Relaxed surfaces of HfTiO4 (P21)

Miller indices refer to the conventional cell with roughly a = 5.0 Å, b = 5.0 Å, c = 5.2 Å, beta = 99.7°. A slab's termination, or an adsorbate's site, needn't be the most stable one. Unless it was free, the lattice is the bulk crystal's, which may come from another functional.

A (11-1) slab (8 Hf, 32 O and 8 Ti atoms), relaxed in r2SCAN with the first 21 atoms held:
48
Lattice="6.5452 0 0 3.1319 6.3411 0 0 0 26.6021" pbc="T T F"
O 2.488 4.002 11.092
Ti 8.803 6.181 11.377
O 5.928 1.674 11.61
Hf 3.963 2.607 11.635
Ti 7.138 3.297 11.751
O 5.32 4.083 11.975
Hf 5.433 6.113 12.074
O 1.979 1.938 12.38
O 7.417 5.219 12.524
O 3.467 5.894 12.981
O 4.076 2.172 13.621
O 6.907 3.003 13.929
O 2.488 0.004 14.152
Ti 2.257 2.182 14.438
O 2.515 4.016 14.67
Hf 7.095 4.949 14.696
Ti 3.725 5.639 14.812
O 5.32 0.084 15.035
Hf 5.433 2.114 15.134
O 5.111 4.281 15.441
O 0.871 1.22 15.585
O 7.284 3.792 7.465
O 3.797 4.691 7.823
O 5.629 1.447 7.923
O 2.247 1.733 8.413
Ti 5.795 3.895 8.377
O 5.951 5.756 8.519
Hf 0.772 0.239 8.552
Ti 4.08 0.951 8.851
Hf 2.288 3.736 8.892
O 8.517 5.853 9.393
O 4.219 2.827 9.502
O 6.893 3.491 9.893
O 4.108 6.287 10.504
O 3.765 0.665 10.827
O 3.417 1.927 16.025
O 7.309 4.471 16.684
O 3.398 5.42 16.843
O 5.588 2.154 17.249
Hf 0.584 0.863 17.758
Ti 3.621 1.762 17.809
Ti 5.647 4.442 17.779
O 2.585 0.058 17.917
Hf 8.671 4.511 18.222
O 1.914 2.385 18.278
O 4.007 3.562 18.521
O 5.85 0.001 19.009
O 6.745 4.27 19.094

A (10-1) slab (6 Hf, 24 O and 6 Ti atoms), relaxed in r2SCAN:
36
Lattice="5.0356 0 0 0 6.5452 0 0 0 26.416" pbc="T T F"
O 2.035 4.064 7.415
O 1.299 0.686 8.192
Ti 2.296 2.526 8.357
O 3.658 0.99 8.468
Hf 2.555 5.662 8.653
O 3.591 3.745 9.215
O 1.014 2.779 9.606
Hf 0.112 0.829 9.88
O 1.111 5.391 10.066
O 3.714 5.859 10.457
Ti 4.745 4.014 10.626
O 4.21 2.165 11.164
O 1.68 0.9 11.352
Ti 2.265 5.748 12.015
O 1.266 3.835 12.124
O 3.701 4.262 12.346
Hf 2.677 2.288 12.487
O 3.354 0.308 13.092
O 0.836 5.956 13.324
Hf 0.159 3.975 13.929
O 1.183 2.001 14.07
O 3.783 2.429 14.292
Ti 4.783 0.516 14.401
O 4.197 5.364 15.064
O 1.692 4.099 15.252
Ti 2.228 2.25 15.79
O 1.196 0.405 15.959
O 3.629 0.873 16.35
Hf 2.63 5.435 16.536
O 3.532 3.484 16.81
O 1.073 2.519 17.201
Hf 0.037 0.602 17.763
O 1.141 5.274 17.948
Ti 4.813 3.738 18.059
O 3.817 5.578 18.224
O 4.552 2.199 19.001

A (001) slab (12 Hf, 48 O and 12 Ti atoms), relaxed in r2SCAN with the first 28 atoms held:
72
Lattice="4.9659 0 0 0 10.0711 0 0 0 29.989" pbc="T T F"
O 3.24 1.176 12.33
O 3.24 6.212 12.33
O 3.741 3.79 12.579
O 3.741 8.826 12.579
O 0.471 1.745 13.247
O 0.471 6.781 13.247
Hf 2.232 2.711 13.564
Hf 2.232 7.746 13.564
Hf 4.347 0.193 13.987
Hf 4.347 5.228 13.987
O 1.142 4.263 14.304
O 1.142 9.298 14.304
O 2.839 1.272 14.971
O 2.839 6.308 14.971
O 3.34 3.694 15.22
O 3.34 8.73 15.22
O 0.165 0.919 15.882
O 0.165 5.954 15.882
Ti 1.781 4.751 16.128
Ti 1.781 9.786 16.128
Ti 3.961 2.233 16.502
Ti 3.961 7.269 16.502
O 0.611 3.436 16.748
O 0.611 8.472 16.748
O 2.402 1.176 17.41
O 2.402 6.212 17.41
O 2.903 3.79 17.659
O 2.903 8.826 17.659
O 4.151 3.95 7.593
O 4.151 8.986 7.593
O 1.358 1.549 7.924
O 1.358 6.584 7.924
Hf 2.934 2.697 8.529
Hf 2.934 7.733 8.529
Hf 0.254 0.136 8.78
Hf 0.254 5.171 8.78
O 1.804 4.06 9.319
O 1.804 9.096 9.319
O 3.666 1.171 9.697
O 3.666 6.207 9.697
O 4.076 3.619 10.206
O 4.076 8.655 10.206
O 1.008 0.952 10.743
O 1.008 5.987 10.743
Ti 2.64 4.717 11.066
Ti 2.64 9.752 11.066
Ti 4.833 2.223 11.413
Ti 4.833 7.258 11.413
O 1.422 3.469 11.723
O 1.422 8.505 11.722
O 4.575 1.725 18.333
O 4.649 6.737 18.316
Hf 1.376 2.743 18.614
Hf 1.399 7.743 18.662
Hf 3.421 0.212 19.11
Hf 3.634 5.129 19.051
O 0.403 4.223 19.485
O 0.108 9.19 19.454
O 1.754 1.252 19.997
O 2.19 6.272 19.953
O 2.694 3.662 20.273
O 2.367 8.715 20.393
O 4.527 5.913 21.04
O 4.081 0.99 21.069
Ti 1.261 4.924 21.254
Ti 0.523 9.768 21.299
Ti 3.256 7.213 21.443
Ti 2.442 2.021 21.569
O 4.565 8.466 22.093
O 1.319 3.418 22.259
O 1.628 0.675 22.441
O 2.127 6.205 22.399

A (111) slab (8 Hf, 32 O and 8 Ti atoms), relaxed in r2SCAN with the first 20 atoms held:
48
Lattice="7.0723 0 0 -2.9969 6.5482 0 0 0 25.5062" pbc="T T F"
O 3.535 2.485 10.822
O -0.303 1.547 10.926
Ti 1.544 2.483 11.214
Ti 5.293 2.909 11.282
Hf 0.362 5.512 11.477
Hf 4.157 6.005 11.54
O 1.909 0.42 11.916
O 2.233 5.888 12.187
O 0.072 3.592 12.276
O 4.497 4.254 12.521
O 5.015 1.841 12.985
O 2.148 2.551 13.162
O 0.048 0.254 13.565
O 0.285 5.864 13.669
Ti 5.129 0.252 13.957
Ti 1.806 0.678 14.025
Hf 3.948 3.281 14.219
Hf 0.67 3.774 14.283
O 2.498 4.737 14.659
O -1.254 3.656 14.93
O -2.185 6.266 7.584
O 4.937 0.48 7.754
O 3.385 3.801 8.044
O 0.004 4.63 7.963
Ti -2.098 4.755 8.513
Ti 1.515 5.211 8.588
Hf -0.279 1.061 8.736
Hf 3.602 1.81 8.792
O 5.461 2.652 9.128
O 1.598 1.736 9.239
O 3.504 5.838 9.594
O 0.718 6.51 9.767
O 1.445 4.102 10.258
O -1.465 4.782 10.409
O 3.73 1.365 15.037
O 1.03 2.038 15.262
O -1.41 6.207 15.629
O 5.793 0.312 15.843
O 0.673 4.543 16.413
O 3.843 3.623 16.463
Ti -1.351 4.438 16.726
Ti 2.437 5.142 16.726
Hf 0.706 0.996 16.991
Hf 4.322 1.487 17.045
O -0.999 2.523 17.452
O 2.43 1.511 17.725
O -2.375 5.597 17.751
O 1.884 6.29 17.994
